Relaxed structures from a DFT study of an ordered monolayer of the phosphonic acid C12H27O3P (R-PO(OH)2 → RPO3H* + H*, R = dodecyl, H* on a surface anion) on bare rutile TiO2(110)

They can include metastable forms, forms that only their symmetry keeps from distorting, and reference structures, such as a clean host or a free molecule. Many lattices were held, and may come from another functional. Learned potentials proposed many of the starting structures, and made any amorphous part.

A slab (24 C, 58 H, 32 O, 2 P and 12 Ti atoms), relaxed in rev-vdW-DF2 with the first 18 atoms held:
128
Lattice="4.7614 3.4867 0 -3.8299 5.23 0 0 0 48" pbc="T T F"
H -3.136 5.734 1
H -0.756 7.477 1
H -0.01 4.998 1.433
H 2.371 6.741 1.433
O -1.346 6.812 1.391
O 1.035 8.555 1.391
O -1.915 2.615 2.001
O 0.466 4.358 2.001
Ti 0 0 3.27
Ti 2.381 1.743 3.27
O 0.441 1.895 3.27
Ti -0.725 3.487 3.27
O 2.821 3.639 3.27
O -1.89 5.078 3.27
Ti 1.656 5.23 3.27
O 0.491 6.821 3.27
O -1.915 2.615 4.538
O 0.466 4.358 4.538
O -3.82 5.229 5.311
O -1.427 6.976 5.313
O 0.046 2.467 6.547
Ti 0.467 4.361 6.549
O -1.468 4.505 6.532
Ti -2.623 6.101 6.546
Ti -1.903 2.607 6.632
O 2.407 4.198 6.565
O 0.922 6.254 6.552
Ti -0.24 7.846 6.558
O -3.808 5.241 7.864
O -1.426 6.948 7.883
O -1.89 2.621 8.541
O 0.414 4.385 8.525
Ti 0.007 0.081 9.812
Ti -0.729 3.516 9.844
O 2.803 3.649 9.77
O 0.515 6.842 9.844
Ti -1.394 6.988 9.816
O 0.468 1.928 9.87
O -1.893 5.105 9.936
Ti 1.584 5.176 9.867
O 0.48 4.328 11.072
O 2.829 6.095 11.125
O 4.574 3.566 11.776
H 2.359 6.433 11.939
O -1.207 7.127 11.974
H 0.277 3.368 12.463
P 0.008 7.802 12.679
H -1.518 5.761 12.91
O 1.072 6.702 13.059
O -0.078 3.038 13.349
O -1.697 5.053 13.615
H 0.862 6.001 13.845
H 2.633 4.206 13.891
C 3.371 3.443 14.187
P -0.569 4.196 14.3
H 4.298 3.981 14.46
O 0.58 5.057 14.796
H 1.894 2.125 15.066
H 2.59 6.205 15.25
C 2.843 2.605 15.364
H -0.283 7.017 15.592
C -1.361 3.344 15.651
H -0.596 2.661 16.064
H -2.641 4.965 16.311
H 1.939 4.275 16.392
C 2.614 3.439 16.63
C -1.878 4.289 16.739
H 3.573 3.889 16.955
H -1.053 4.933 17.094
H 1.157 2.038 17.412
H 1.44 6.389 17.555
C 2.015 2.632 17.787
C -2.472 3.514 17.914
H -1.08 7.12 18.156
H -1.718 2.795 18.292
H 0.783 4.226 18.568
H -3.694 5.122 18.691
C 1.537 3.508 18.949
C -2.93 4.411 19.06
H 2.379 4.128 19.315
H -2.08 5.033 19.402
H 0.107 2.093 19.75
H 0.432 6.476 19.897
C 0.939 2.725 20.119
C 1.267 7.116 20.244
H 1.697 2.022 20.516
H 2.041 6.422 20.626
H -0.343 4.304 20.86
H 3.836 3.472 20.999
C 0.43 3.615 21.255
C 0.78 8.009 21.383
H 1.255 4.263 21.611
H -3.147 5.164 21.727
H -0.975 2.191 22.087
H -0.61 6.579 22.219
C -0.148 2.838 22.439
C 0.217 7.229 22.568
H 0.624 2.149 22.836
H 0.994 6.542 22.956
H -1.424 4.424 23.168
H 2.768 3.576 23.317
C -0.654 3.736 23.568
C 3.546 2.888 23.704
H 0.174 4.384 23.917
H 4.373 3.536 24.054
H 2.699 5.812 24.419
H -1.69 6.701 24.532
C -1.233 2.974 24.761
C -0.847 7.327 24.883
H -0.464 2.289 25.171
H -0.077 6.618 25.244
H -2.497 4.582 25.454
H 1.756 3.69 25.684
C -1.734 3.898 25.872
C 2.515 2.969 26.048
H -0.902 4.545 26.204
H 3.363 3.581 26.413
H 1.086 1.556 26.849
H 1.591 6.013 26.781
C 2.444 6.646 27.076
C 1.931 2.171 27.215
H -1.566 2.501 27.543
H -1.14 6.685 27.582
H -2.672 3.864 27.846
H 0.689 3.769 28.033
C 1.461 3.057 28.369
H 2.297 3.646 28.781
H 1.033 2.461 29.19

A slab (24 C, 58 H, 32 O, 2 P and 12 Ti atoms), relaxed in rev-vdW-DF2 with the first 18 atoms held:
128
Lattice="4.7614 3.4867 0 -3.8299 5.23 0 0 0 48" pbc="T T F"
H -3.136 5.734 1
H -0.756 7.477 1
H -0.01 4.998 1.433
H 2.371 6.741 1.433
O -1.346 6.812 1.391
O 1.035 8.555 1.391
O -1.915 2.615 2.001
O 0.466 4.358 2.001
Ti 0 0 3.27
Ti 2.381 1.743 3.27
O 0.441 1.895 3.27
Ti -0.725 3.487 3.27
O 2.821 3.639 3.27
O -1.89 5.078 3.27
Ti 1.656 5.23 3.27
O 0.491 6.821 3.27
O -1.915 2.615 4.538
O 0.466 4.358 4.538
O 0.01 0.016 5.317
O 2.379 1.756 5.318
Ti 3.58 2.623 6.541
Ti 0.466 4.369 6.547
O -1.466 4.524 6.534
O 0.905 6.259 6.516
Ti 1.201 0.883 6.556
O 0.035 2.471 6.588
O 2.408 4.208 6.577
Ti -1.919 2.628 6.667
O -3.815 5.211 7.875
O -1.409 6.956 7.892
O 0.436 4.442 8.53
O 2.779 6.176 8.539
O 0.425 1.953 9.703
Ti -0.032 0.044 9.791
Ti 2.319 1.828 9.815
O 2.799 3.668 9.841
Ti -0.707 3.589 9.868
O -1.925 5.113 9.942
Ti 1.554 5.274 9.889
O 0.478 6.881 10
O -1.828 2.513 11.143
O 0.472 4.343 11.055
H -1.324 1.811 11.635
O -0.068 0.423 11.819
O 2.049 1.868 11.946
P -2.661 6.046 12.655
H 2.069 3.476 12.789
O -1.904 4.689 12.924
H 1.738 6.963 13.059
O 0.962 6.398 13.372
O 2.324 4.176 13.463
H -1.073 4.649 13.58
H 0.074 2.34 14.1
P 1.282 5.106 14.199
C 0.587 1.378 14.258
H -0.189 0.636 14.521
O -0.035 4.445 14.529
H 2.441 2.175 15.078
H -1.661 2.644 15.318
C 1.616 1.509 15.391
H -1.753 5.759 15.602
C 2.211 5.577 15.663
H 2.577 4.644 16.128
H 1.071 7.344 16.215
H 0.447 3.012 16.404
C 0.953 2.064 16.657
C 1.441 6.414 16.688
H 0.151 1.37 16.981
H 0.548 5.861 17.03
H 2.776 2.898 17.48
H -1.558 3.861 17.519
C 1.905 2.307 17.827
C 2.341 6.754 17.878
H -1.509 6.577 18.188
H 2.769 5.815 18.281
H 0.803 3.997 18.599
H -3.531 4.971 18.626
C 1.225 3.046 18.982
C 1.642 7.503 19.009
H 0.356 2.456 19.334
H 0.771 6.915 19.357
H 3.017 3.932 19.808
H -1.317 4.88 19.84
C 2.145 3.349 20.163
C -2.193 4.299 20.191
H 2.558 2.402 20.563
H -1.784 3.341 20.571
H 1.045 5.065 20.891
H 0.548 0.774 20.957
C 1.454 4.116 21.291
C -2.87 5.048 21.337
H 0.579 3.538 21.646
H 1.02 7.952 21.691
H 3.244 5.008 22.12
H -1.062 5.909 22.159
C 2.373 4.422 22.474
C -1.939 5.333 22.514
H 2.789 3.474 22.869
H -1.533 4.377 22.899
H 1.263 6.126 23.21
H 0.807 1.816 23.273
C 1.679 5.179 23.605
C -2.614 6.091 23.657
H 0.342 0.282 24.013
H 0.808 4.592 23.955
H -1.3 2.589 24.451
H -0.821 6.979 24.477
C 2.589 5.487 24.795
C -1.679 6.376 24.831
H 3.003 4.542 25.197
H -1.248 5.422 25.191
H 1.458 7.185 25.502
H 1.026 2.811 25.635
C 1.873 6.245 25.913
C 1.473 1.864 25.998
H 1 5.654 26.246
H 0.625 1.251 26.362
H 3.261 2.778 26.802
H -1.132 3.688 26.817
C -1.999 3.075 27.113
C 2.413 2.166 27.166
H -0.973 6.451 27.529
H 3.154 5.64 27.573
H -2.552 3.629 27.89
H 1.287 3.844 27.994
C 1.72 2.884 28.323
H 0.897 2.275 28.731
H 2.42 3.097 29.146

A slab (24 C, 58 H, 32 O, 2 P and 12 Ti atoms), relaxed in rev-vdW-DF2 with the first 18 atoms held:
128
Lattice="4.7614 3.4867 0 -3.8299 5.23 0 0 0 48" pbc="T T F"
H -3.136 5.734 1
H -0.756 7.477 1
H -0.01 4.998 1.433
H 2.371 6.741 1.433
O -1.346 6.812 1.391
O 1.035 8.555 1.391
O -1.915 2.615 2.001
O 0.466 4.358 2.001
Ti 0 0 3.27
Ti 2.381 1.743 3.27
O 0.441 1.895 3.27
Ti -0.725 3.487 3.27
O 2.821 3.639 3.27
O -1.89 5.078 3.27
Ti 1.656 5.23 3.27
O 0.491 6.821 3.27
O -1.915 2.615 4.538
O 0.466 4.358 4.538
O -3.8 5.214 5.298
O -1.421 6.958 5.299
O 0.04 2.457 6.53
O 2.418 4.2 6.54
Ti -0.231 7.836 6.547
Ti -1.89 2.6 6.558
Ti 0.48 4.344 6.551
O -1.452 4.49 6.56
Ti -2.612 6.092 6.586
O 0.932 6.234 6.57
O -3.816 5.233 7.85
O -1.428 6.969 7.855
O -1.865 2.586 8.549
O 0.477 4.311 8.544
Ti 1.677 5.187 9.678
O 0.471 1.892 9.806
O -1.85 5.038 9.758
O 0.519 6.795 9.824
Ti -0.701 3.446 9.936
O 2.842 3.609 9.873
Ti -1.419 6.924 9.857
Ti 0.952 8.679 9.853
O 0.497 4.359 11.1
O 2.837 6.076 11.111
O -3.622 5.306 11.771
O -1.524 6.776 11.85
H 0.85 4.452 12.063
H 2.59 5.772 12.055
P 1.101 0.975 12.692
H 2.954 2.686 13.208
O 1.731 5.035 13.187
O 0.329 2.162 13.257
H -1.077 4.816 13.718
H -2.717 4.176 13.868
C -2.11 5.09 13.99
O 3.089 3.05 14.126
H -0.523 2.025 14.259
P 2.367 4.439 14.438
O -1.295 1.87 15.04
H 0.38 3.568 15.407
C -2.215 5.601 15.446
H 0.952 1.246 15.5
C 1.176 4.241 15.756
H -1.229 5.956 15.788
H 0.725 5.245 15.865
H 1.037 7.658 15.994
H -2.082 3.663 16.416
C -2.76 4.534 16.4
H 2.259 2.809 16.988
C 1.739 3.777 17.104
H 2.493 4.502 17.46
H -0.131 2.914 17.747
H 0.138 0.661 17.806
C -2.982 5.041 17.824
C 0.611 3.643 18.125
H 0.076 4.61 18.199
H -2.033 5.441 18.232
H 0.299 7.042 18.347
H 1.958 6.589 18.769
C 1.248 7.44 18.759
H 1.636 2.273 19.452
C 1.071 3.222 19.517
H 1.777 3.976 19.918
H -0.806 2.306 20.065
H 4.122 3.528 20.184
C 1.009 7.915 20.192
C -0.101 3.053 20.482
H -0.665 4.003 20.539
H -2.808 4.835 20.605
H -0.454 6.404 20.695
H 1.207 5.977 21.136
C 0.484 6.817 21.117
H 0.886 1.683 21.834
C 0.31 2.627 21.887
H 1 3.383 22.312
H 3.195 5.173 22.4
H 3.328 2.899 22.525
C 0.223 7.293 22.546
C -0.879 2.443 22.827
H -1.456 3.386 22.875
H -1.236 5.776 23.043
H 1.158 7.71 22.969
H 0.424 5.357 23.49
C -0.302 6.193 23.469
H 0.098 1.08 24.193
C -0.475 2.026 24.238
H 0.218 2.783 24.654
H 2.419 4.568 24.783
H 2.538 2.272 24.879
C -0.569 6.665 24.898
C 3.1 5.343 25.185
H 2.515 6.282 25.206
H 0.364 7.076 25.329
H -2.04 5.159 25.377
H -0.385 4.717 25.811
C -1.102 5.558 25.809
H 4.079 4.022 26.592
C 3.51 4.972 26.608
H -0.554 2.253 26.998
H 1.61 4.102 27.16
C -1.355 6.023 27.241
H 1.735 1.609 27.269
C 2.328 4.839 27.567
H 1.787 5.803 27.605
H -0.428 6.398 27.704
H -1.737 5.204 27.874
H 3.255 3.449 28.966
C 2.745 4.426 28.977
H 3.443 5.16 29.412
H 1.879 4.345 29.651

A slab (24 C, 60 H, 45 O, 2 P and 18 Ti atoms), relaxed in rev-vdW-DF2 with the first 27 atoms held:
149
Lattice="-8.5913 1.7433 0 1.4492 -6.9734 0 0 0 48" pbc="T T F"
H -6.449 -4.726 1
H -4.068 -2.983 1
H -1.687 -1.239 1
H -3.322 -5.462 1.433
H -0.941 -3.719 1.433
O -4.658 -3.648 1.391
O -2.277 -1.905 1.391
H -7.152 -0.232 1.433
O -8.488 1.582 1.391
O -0.466 -4.358 2.001
O -6.676 -0.872 2.001
O -4.296 0.872 2.001
O -5.202 -5.382 3.27
Ti -1.656 -5.23 3.27
O -2.821 -3.639 3.27
Ti -4.761 -3.487 3.27
Ti 0.725 -3.487 3.27
O -6.701 -3.335 3.27
O -0.441 -1.895 3.27
Ti -2.381 -1.743 3.27
O -4.321 -1.591 3.27
Ti -5.486 0 3.27
Ti 0 0 3.27
O -1.94 0.152 3.27
O -0.466 -4.358 4.538
O -6.676 -0.872 4.538
O -4.296 0.872 4.538
O -4.73 -3.511 5.317
O -2.352 -1.77 5.31
O -8.559 1.721 5.314
O -0.891 -6.278 6.525
O -7.089 -2.783 6.518
Ti -3.543 -2.645 6.543
O -4.71 -1.039 6.531
Ti -1.16 -0.884 6.527
Ti -5.927 -4.365 6.565
Ti -0.433 -4.378 6.622
O -2.384 -4.221 6.579
O -0.003 -2.478 6.582
Ti -6.649 -0.886 6.622
Ti -4.274 0.845 6.57
O -6.218 1.008 6.572
O -7.138 -5.217 7.878
O -4.759 -3.489 7.885
O -2.365 -1.746 7.862
O -0.379 -4.441 8.528
O -6.608 -0.938 8.544
O -4.269 0.829 8.53
Ti -1.618 -5.314 9.771
O -2.773 -3.684 9.781
Ti -4.714 -3.528 9.832
O -0.372 -1.937 9.764
Ti -2.331 -1.831 9.76
Ti -8.552 1.687 9.8
O -5.188 -5.43 9.858
Ti -7.73 -1.736 9.884
O -4.254 -1.64 9.929
O -1.919 0.101 9.882
O -6.674 -3.387 9.957
Ti -5.407 0 9.983
O -2.767 -6.117 11.084
O -0.495 -4.303 11.135
O -6.629 -0.895 11.121
H -1.01 -3.632 11.649
O -4.589 -3.642 11.812
O -2.042 -1.957 11.863
O -0.207 -0.187 11.919
H -3.219 0.503 12.274
H -5.806 -1.205 12.432
P -1.44 -0.788 12.665
H -6.77 -4.389 12.827
O -2.527 0.301 12.995
P -5.038 -3.096 13.155
O -5.195 -1.534 13.189
O -6.412 -3.735 13.549
H -3.67 -5.601 13.901
H -0.306 -3.313 13.983
H -2.863 -3.184 14.006
H -7.572 -0.401 13.952
C -0.923 -1.248 14.328
C -3.838 -3.492 14.419
C 0.078 -2.396 14.471
C -3.808 -4.977 14.803
H -0.51 -0.319 14.764
H -1.851 -1.461 14.887
H -4.779 -5.262 15.248
H -1.709 -5.022 15.312
H -4.049 -2.861 15.3
H -3.986 -0.401 15.486
H 0.893 -4.752 15.613
H -6.327 -1.905 15.67
C -2.678 -5.245 15.798
C 0.356 -2.692 15.951
C -7.294 -2.133 16.154
C -4.099 0.299 16.335
H -7.813 -0.044 16.432
H -0.605 -2.893 16.466
H -2.772 -4.542 16.651
H -5.073 0.062 16.809
H -2.004 0.322 16.88
H -2.793 -2.058 17.122
H -6.579 -4.582 17.204
H -5.168 -3.517 17.249
C -2.978 0.087 17.353
C -7.05 -2.512 17.614
C -6.132 -3.728 17.752
C -2.931 -1.322 17.939
H 0.575 -4.47 18.11
H -1.647 -6.156 18.179
H -6.608 -1.653 18.157
H -3.909 -1.561 18.402
H -0.845 -1.259 18.512
H -1.613 -3.647 18.727
H -3.987 -5.154 18.799
H -6.853 0.757 18.781
C -1.821 -1.509 18.973
C -5.86 -4.143 19.197
C -4.945 -5.361 19.318
C -1.761 -2.921 19.551
H -6.821 -4.355 19.704
H -5.407 -3.291 19.741
H -1.964 -0.78 19.795
H -2.739 -3.173 20.007
H 0.322 -2.854 20.126
H -0.467 -5.245 20.342
H -5.667 -0.872 20.356
H -4.244 0.179 20.371
C -0.653 -3.104 20.588
C -6.109 1.206 20.764
C -5.203 -0.018 20.889
C -0.588 -4.516 21.168
H -4.197 -4.915 21.299
H -7.066 1.005 21.283
H -0.797 -2.378 21.412
H -1.555 -4.761 21.65
H -7.085 -2.712 21.687
H -0.707 0.109 21.932
H -4.52 -2.532 21.973
H -3.068 -1.503 21.962
C 0.546 -4.706 22.175
C -4.923 -0.419 22.337
C -4.041 -1.662 22.454
C 0.613 -6.125 22.74
H -5.884 -0.594 22.856
H -4.444 0.429 22.861
H 0.424 -3.98 23.001
H -0.315 -6.383 23.278
H -7.137 -4.503 23.44
H -3.846 -1.927 23.505

A slab (24 C, 60 H, 45 O, 2 P and 18 Ti atoms), relaxed in rev-vdW-DF2 with the first 27 atoms held:
149
Lattice="7.142 5.2301 0 -3.8299 5.23 0 0 0 48" pbc="T T F"
H -3.136 5.734 1
H -0.756 7.477 1
H 1.625 9.221 1
H -0.01 4.998 1.433
H 2.371 6.741 1.433
O -1.346 6.812 1.391
H 4.751 8.485 1.433
O 1.035 8.555 1.391
O 3.415 10.299 1.391
O -1.915 2.615 2.001
O 0.466 4.358 2.001
O 2.846 6.102 2.001
Ti 0 0 3.27
Ti 2.381 1.743 3.27
O 0.441 1.895 3.27
Ti -0.725 3.487 3.27
Ti 4.761 3.487 3.27
O 2.821 3.639 3.27
O -1.89 5.078 3.27
Ti 1.656 5.23 3.27
O 5.202 5.382 3.27
O 0.491 6.821 3.27
Ti 4.037 6.973 3.27
O 2.871 8.565 3.27
O -1.915 2.615 4.538
O 0.466 4.358 4.538
O 2.846 6.102 4.538
O -3.8 5.214 5.303
O -1.418 6.958 5.311
O 0.957 8.696 5.304
O 0.043 2.452 6.527
O 2.422 4.195 6.534
O 4.808 5.941 6.532
Ti -2.609 6.094 6.548
Ti 2.864 6.085 6.55
Ti 2.126 9.56 6.512
Ti -1.894 2.597 6.606
Ti 0.475 4.335 6.585
O -1.453 4.494 6.563
O 0.927 6.238 6.569
Ti -0.256 7.818 6.604
O 3.312 7.984 6.568
O -3.808 5.234 7.862
O -1.441 6.966 7.875
O 0.948 8.728 7.853
O 0.477 4.3 8.549
O 2.884 6.066 8.519
O -1.852 2.588 8.554
Ti 1.651 5.206 9.704
Ti -3.797 5.194 9.758
O 5.233 5.365 9.829
O 0.539 6.806 9.792
Ti 4.075 7.002 9.812
O 2.905 8.525 9.763
Ti 0.929 8.711 9.814
O 0.475 1.855 9.925
O 2.851 3.616 9.857
O -1.861 5.036 9.865
Ti -1.407 6.921 9.905
Ti -0.728 3.417 10.018
O 0.519 4.378 11.128
O 2.837 6.069 11.09
O 5.229 7.776 11.113
O -1.318 6.944 11.817
O 1.128 8.776 11.826
H 3.114 5.589 11.904
O 3.232 10.262 11.877
H 1.053 4.214 12.027
H 5.106 6.667 12.323
P 5.777 4.579 12.615
H 0.403 1.06 12.826
O 4.912 5.877 12.926
P 2.073 2.397 13.138
O 2.014 3.913 13.107
O 0.61 1.839 13.435
H 2.607 7.131 13.713
H -1.053 4.895 13.909
H 0.356 7.027 13.999
H 4.092 8.032 14.049
C 2.287 9.207 14.265
C -0.666 6.976 14.413
C 3.05 7.891 14.382
H 5.123 3.901 14.742
C -1.019 5.535 14.811
H 2.815 10.027 14.786
H -2.036 5.524 15.248
H 3.116 2.418 15.287
H 0.965 4.866 15.329
H 3.319 5.31 15.325
H -0.612 2.895 15.472
C -0.026 4.948 15.812
H 4.798 6.168 15.784
C 3.015 7.385 15.826
C 3.728 6.054 16.037
H 1.96 7.284 16.144
C -0.459 3.577 16.331
H 3.459 8.151 16.492
H 0.091 5.644 16.667
H 1.533 2.869 16.78
H -1.439 3.669 16.841
H -0.05 0.906 16.981
H 3.891 3.448 17.005
C 0.555 2.96 17.292
H 5.362 4.305 17.481
C 3.582 5.537 17.467
C 4.284 4.205 17.713
H 2.508 5.435 17.712
C 0.142 1.591 17.831
H 0.726 3.65 18.143
H -1.69 6.081 18.201
H 3.982 6.293 18.171
H -0.822 1.683 18.371
H 3.865 9.375 18.525
H 0.568 6.815 18.707
C 1.188 0.972 18.757
C 4.117 3.687 19.139
H 2.055 7.669 19.137
C -3.055 4.854 19.347
H 3.04 3.593 19.372
C 0.982 7.581 19.393
H 1.409 1.678 19.582
H -1.051 4.118 19.683
H 4.513 4.443 19.844
H 3.141 10.203 19.91
H 4.486 7.428 20.09
C -1.988 4.252 20.26
H 1.112 4.989 20.428
C 0.841 7.097 20.834
H 2.602 5.839 20.854
C 4.755 8.147 20.889
H -0.381 2.16 21.139
H -1.748 4.975 21.065
C 1.528 5.761 21.107
H -0.233 7.016 21.09
H 1.256 7.864 21.518
H 3.838 8.285 21.496
H 5.194 5.467 21.667
C -1.284 2.314 21.76
H 1.679 3.168 22.164
C 5.46 6.226 22.422
H -0.996 3.046 22.537
H 3.155 4.031 22.647
C 1.378 5.292 22.554
C 2.071 3.958 22.827
H 0.302 5.214 22.799
H 6.278 5.814 23.034
H 4.583 6.36 23.077
H 1.786 6.068 23.229
H 1.924 3.626 23.867

A slab (6 H, 39 O and 18 Ti atoms), relaxed in rev-vdW-DF2 with the first 27 atoms held:
63
Lattice="7.142 5.2301 0 -3.8299 5.23 0 0 0 48" pbc="T T F"
H -3.136 5.734 1
H -0.756 7.477 1
H 1.625 9.221 1
H -0.01 4.998 1.433
H 2.371 6.741 1.433
O -1.346 6.812 1.391
H 4.751 8.485 1.433
O 1.035 8.555 1.391
O 3.415 10.299 1.391
O -1.915 2.615 2.001
O 0.466 4.358 2.001
O 2.846 6.102 2.001
Ti 0 0 3.27
Ti 2.381 1.743 3.27
O 0.441 1.895 3.27
Ti -0.725 3.487 3.27
Ti 4.761 3.487 3.27
O 2.821 3.639 3.27
O -1.89 5.078 3.27
Ti 1.656 5.23 3.27
O 5.202 5.382 3.27
O 0.491 6.821 3.27
Ti 4.037 6.973 3.27
O 2.871 8.565 3.27
O -1.915 2.615 4.538
O 0.466 4.358 4.538
O 2.846 6.102 4.538
O -3.807 5.216 5.324
O -1.426 6.959 5.324
O 0.955 8.703 5.324
Ti -2.615 6.09 6.494
Ti -0.234 7.833 6.494
Ti 2.147 9.576 6.494
O 0.056 2.434 6.579
O 2.437 4.177 6.579
O -1.467 4.515 6.592
O 4.818 5.921 6.579
O 0.913 6.258 6.592
O 3.293 8.001 6.592
Ti -1.895 2.601 6.723
Ti 0.485 4.345 6.722
Ti 2.866 6.088 6.722
O -3.812 5.221 7.885
O -1.432 6.965 7.885
O 0.949 8.708 7.886
O -1.892 2.599 8.579
O 0.489 4.342 8.579
O 2.869 6.085 8.579
Ti -3.81 5.215 9.692
Ti -1.43 6.959 9.692
Ti 0.951 8.702 9.693
O 0.49 1.843 10.027
O 2.871 3.586 10.027
O -1.896 5.102 10.021
O 5.252 5.33 10.027
O 0.484 6.845 10.021
O 2.865 8.589 10.021
Ti -0.703 3.472 10.079
Ti 1.677 5.216 10.079
Ti 4.058 6.958 10.079
O -1.894 2.602 11.158
O 0.486 4.345 11.158
O 2.867 6.089 11.158

A slab (24 C, 60 H, 45 O, 2 P and 18 Ti atoms), relaxed in rev-vdW-DF2 with the first 27 atoms held:
149
Lattice="-8.5913 1.7433 0 1.4492 -6.9734 0 0 0 48" pbc="T T F"
H -6.449 -4.726 1
H -4.068 -2.983 1
H -1.687 -1.239 1
H -3.322 -5.462 1.433
H -0.941 -3.719 1.433
O -4.658 -3.648 1.391
O -2.277 -1.905 1.391
H -7.152 -0.232 1.433
O -8.488 1.582 1.391
O -0.466 -4.358 2.001
O -6.676 -0.872 2.001
O -4.296 0.872 2.001
O -5.202 -5.382 3.27
Ti -1.656 -5.23 3.27
O -2.821 -3.639 3.27
Ti -4.761 -3.487 3.27
Ti 0.725 -3.487 3.27
O -6.701 -3.335 3.27
O -0.441 -1.895 3.27
Ti -2.381 -1.743 3.27
O -4.321 -1.591 3.27
Ti -5.486 0 3.27
Ti 0 0 3.27
O -1.94 0.152 3.27
O -0.466 -4.358 4.538
O -6.676 -0.872 4.538
O -4.296 0.872 4.538
O -7.127 -5.224 5.309
O -4.748 -3.485 5.32
O -2.377 -1.75 5.311
Ti -5.931 -4.339 6.541
O -2.4 -4.209 6.544
O -0.012 -2.459 6.534
Ti -1.189 -0.882 6.506
O -6.224 1.021 6.537
O -0.893 -6.256 6.563
Ti -0.455 -4.355 6.626
O -7.106 -2.771 6.569
Ti -3.556 -2.635 6.594
O -4.726 -1.027 6.565
Ti -6.668 -0.859 6.61
Ti -4.29 0.858 6.573
O -4.751 -3.509 7.897
O -2.361 -1.745 7.859
O -8.555 1.713 7.87
O -2.875 -6.063 8.529
O -0.475 -4.305 8.536
O -6.685 -0.842 8.545
Ti -1.711 -5.24 9.748
Ti -0.031 0.003 9.738
O -1.932 0.202 9.74
Ti -2.441 -1.726 9.799
O -4.342 -1.584 9.806
O -2.811 -3.607 9.903
Ti -4.801 -3.475 9.877
O -6.729 -3.341 9.887
O -0.47 -1.901 9.911
Ti -7.808 -1.643 9.868
O -5.223 -5.356 9.963
Ti -5.493 0.015 10.025
O -2.777 -6.095 11.077
O -6.679 -0.869 11.098
O -0.427 -4.373 11.225
H 0.096 -5.092 11.653
O -2.458 -1.478 11.788
O -4.741 -3.357 11.884
O -0.325 -0.036 11.934
H -2.774 -5.348 12.32
H -0.519 -3.038 12.579
P -1.302 -1.002 12.665
H -6.113 -5.313 12.753
O -2.884 -4.7 13.139
P -4.331 -4.102 13.146
O -0.531 -2.273 13.228
O -5.317 -5.304 13.389
H -1.042 -6.236 13.727
H -4.898 -1.084 13.965
C -1.945 -0.144 14.108
H -6.274 -2.121 14.301
C -4.326 -3.077 14.618
H -2.701 -0.808 14.559
H -7.336 -4.247 14.73
C -5.261 -1.862 14.659
H -3.278 -2.768 14.774
C 0.552 -6.727 15.156
H -4.566 -3.773 15.443
H -0.295 -0.645 15.405
H -1.471 -4.674 15.673
H -6.829 0.176 15.715
H -5.176 0.785 15.778
H 0.162 -4.062 15.971
C -5.327 -1.342 16.1
C -5.874 0.073 16.262
C -0.069 -6.17 16.438
C -0.617 -4.741 16.373
H -4.311 -1.376 16.545
H -5.932 -2.047 16.705
H -2.319 0.12 16.781
H 0.701 -6.195 17.232
H -5.824 -4.781 17.328
H -2.346 -2.616 17.285
H -0.647 -2.161 17.501
H -4.116 -4.426 17.613
C -6.064 0.446 17.734
C -1.029 -4.277 17.773
C -1.448 -2.813 17.904
C -4.958 -5.056 17.961
H -1.846 -4.925 18.147
H -6.859 -0.19 18.172
H -5.142 0.2 18.299
H -0.178 -4.453 18.461
H -6.528 -2.998 19.037
H -3.032 -0.745 19.001
H -4.818 -2.604 19.232
H -1.323 -0.327 19.163
C -5.267 -4.715 19.418
C -1.729 -2.439 19.363
C -5.627 -3.245 19.634
C -2.115 -0.978 19.579
H -6.097 -5.355 19.778
H -2.526 -3.097 19.761
H -4.393 -4.976 20.047
H -0.827 -2.665 19.965
H -2.168 -5.872 20.699
H -7.191 -1.201 20.739
H -0.448 -5.481 20.779
H -5.483 -0.767 20.85
C -2.335 -0.61 21.047
C -5.876 -2.882 21.097
C -1.233 -6.108 21.247
C -6.26 -1.416 21.3
H -6.674 -3.531 21.51
H -3.137 -1.242 21.475
H -1.42 -0.85 21.624
H -4.967 -3.107 21.689
H -2.712 -3.997 22.396
H -0.987 -3.578 22.43
H -7.804 0.646 22.429
H -6.094 1.11 22.541
C -1.389 -5.704 22.713
C -6.45 -1.032 22.767
C -1.751 -4.229 22.886
C -6.857 0.43 22.953
H -0.446 -5.923 23.249
H -7.213 -1.692 23.22
H -3.611 0.636 23.187
H -5.512 -1.231 23.318
H -1.84 -3.951 23.948
H -6.996 0.685 24.015
